Relaxed structures from a DFT study of gaseous Hf(NMe2)2(OiPr); name: bis(dimethylamido)(isopropoxo)hafnium

They can include metastable forms and fragments. An ion may have rearranged or come apart. Learned potentials proposed many of the starting structures.

The neutral form of Hf(NMe2)2(OiPr) (7 C, 19 H, 1 Hf, 2 N and 1 O atoms, doublet), relaxed in ωB97X-D3(BJ):
30
pbc="F F F"
Hf 0.261 -0.479 0.217
C -0.025 -0.203 3.237
N 0.14 -1.143 2.143
C 0.194 -2.516 2.601
H -0.065 0.832 2.857
H 0.815 -0.259 3.958
H -0.96 -0.387 3.801
H -0.73 -2.808 3.137
H 1.045 -2.688 3.289
H 0.312 -3.209 1.752
C 0.686 -3.18 -1.382
N 0.474 -1.748 -1.371
C 0.42 -1.19 -2.711
H -0.13 -3.715 -1.907
H 0.734 -3.578 -0.355
H 1.636 -3.45 -1.884
H 1.362 -1.364 -3.269
H -0.406 -1.626 -3.307
H 0.257 -0.099 -2.674
C -1.316 3.317 0.243
C -0.071 2.767 -0.445
C -0.15 2.882 -1.964
O 0.121 1.424 -0.073
H -1.459 4.384 0.008
H -1.231 3.21 1.335
H -2.209 2.763 -0.09
H 0.808 3.341 -0.095
H -1.016 2.314 -2.343
H -0.26 3.932 -2.277
H 0.763 2.477 -2.429

The cation of Hf(NMe2)2(OiPr) (7 C, 19 H, 1 Hf, 2 N and 1 O atoms, charge +1, singlet), relaxed in ωB97X-D3(BJ):
30
pbc="F F F"
Hf 1.099 -0.329 0.308
C -0.378 -0.275 3.132
N 0.405 -0.882 2.066
C 0.743 -2.288 2.286
H -0.59 0.775 2.888
H 0.169 -0.31 4.089
H -1.337 -0.804 3.262
H -0.154 -2.929 2.343
H 1.333 -2.42 3.209
H 1.363 -2.68 1.449
C -0.126 -2.875 -1.197
N 0.571 -1.599 -1.132
C 0.812 -1.018 -2.456
H -1.096 -2.764 -1.712
H -0.32 -3.265 -0.189
H 0.47 -3.621 -1.75
H 1.454 -1.676 -3.066
H -0.13 -0.839 -3.002
H 1.328 -0.041 -2.372
C -1.264 2.913 0.291
C 0.019 2.678 -0.491
C -0.196 2.607 -1.994
O 0.617 1.454 -0.031
H -1.719 3.87 -0.003
H -1.063 2.95 1.372
H -1.991 2.11 0.09
H 0.746 3.474 -0.256
H -0.898 1.796 -2.247
H -0.62 3.553 -2.361
H 0.754 2.438 -2.524

The anion of Hf(NMe2)2(OiPr) (7 C, 19 H, 1 Hf, 2 N and 1 O atoms, charge -1, singlet), relaxed in ωB97X-D3(BJ):
30
pbc="F F F"
Hf -0.412 0.294 0.061
C -2.26 2.251 1.342
N -2.193 0.848 1.001
C -3.404 0.149 1.326
H -3.102 2.775 0.841
H -2.378 2.413 2.438
H -1.335 2.771 1.025
H -3.318 -0.914 1.049
H -3.634 0.187 2.416
H -4.291 0.568 0.797
C 2.488 1.158 0.701
N 1.135 1.087 1.197
C 1.019 1.567 2.55
H 3.193 0.55 1.312
H 2.537 0.783 -0.335
H 2.881 2.198 0.691
H 1.688 1.019 3.25
H 1.278 2.647 2.64
H -0.011 1.436 2.92
C 1.206 -3.112 -1.648
C 0.394 -1.959 -2.243
C 1.037 -1.419 -3.523
O 0.257 -0.938 -1.313
H 0.722 -3.472 -0.726
H 2.217 -2.761 -1.383
H 1.296 -3.951 -2.36
H -0.611 -2.352 -2.508
H 0.438 -0.584 -3.918
H 2.048 -1.036 -3.304
H 1.116 -2.204 -4.296

The neutral form of Hf(NMe2)(OiPr) (5 C, 13 H, 1 Hf, 1 N and 1 O atoms, singlet), relaxed in ωB97X-D3(BJ):
21
pbc="F F F"
Hf 1.168 1.223 -0.051
C 0.347 -0.386 2.569
N 1.036 0.686 1.884
C 1.788 1.551 2.784
H 1.054 -1.043 3.113
H -0.202 -1.008 1.844
H -0.383 0.003 3.304
H 1.132 2.046 3.524
H 2.3 2.357 2.219
H 2.574 0.995 3.329
C -1.531 0.285 -3.013
C -0.404 -0.479 -2.328
C -0.92 -1.583 -1.41
O 0.396 0.426 -1.591
H -2.133 -0.39 -3.643
H -1.121 1.085 -3.648
H -2.191 0.745 -2.26
H 0.245 -0.93 -3.1
H -1.57 -1.155 -0.629
H -1.504 -2.325 -1.977
H -0.081 -2.103 -0.921

The cation of Hf(NMe2)(OiPr) (5 C, 13 H, 1 Hf, 1 N and 1 O atoms, charge +1, doublet), relaxed in ωB97X-D3(BJ):
21
pbc="F F F"
Hf -1.189 -0.556 1.587
C -1.34 1.333 -0.934
N -1.883 0.729 0.283
C -3.248 1.186 0.594
H -1.298 2.43 -0.834
H -0.324 0.957 -1.118
H -1.971 1.084 -1.802
H -3.631 0.709 1.523
H -3.949 0.921 -0.214
H -3.274 2.275 0.76
C 2.59 0.049 0.499
C 1.824 -1.262 0.499
C 1.65 -1.878 -0.879
O 0.509 -1.029 1.069
H 2.662 0.467 1.514
H 3.612 -0.118 0.127
H 2.104 0.787 -0.159
H 2.308 -1.983 1.177
H 2.636 -2.119 -1.304
H 1.147 -1.174 -1.561
H 1.064 -2.807 -0.827

The anion of Hf(NMe2)(OiPr) (5 C, 13 H, 1 Hf, 1 N and 1 O atoms, charge -1, doublet), relaxed in ωB97X-D3(BJ):
21
pbc="F F F"
Hf 1.037 1.103 0.024
C 0.495 -0.363 2.829
N 1.088 0.701 2.071
C 1.833 1.624 2.893
H 1.252 -0.978 3.367
H -0.063 -1.042 2.159
H -0.222 0.006 3.598
H 1.199 2.121 3.661
H 2.27 2.427 2.267
H 2.678 1.134 3.428
C -1.541 0.29 -3.171
C -0.453 -0.5 -2.438
C -1.052 -1.642 -1.612
O 0.299 0.349 -1.638
H -2.115 -0.356 -3.859
H -1.084 1.109 -3.749
H -2.234 0.739 -2.44
H 0.213 -0.951 -3.206
H -1.73 -1.231 -0.844
H -1.619 -2.348 -2.245
H -0.25 -2.193 -1.095
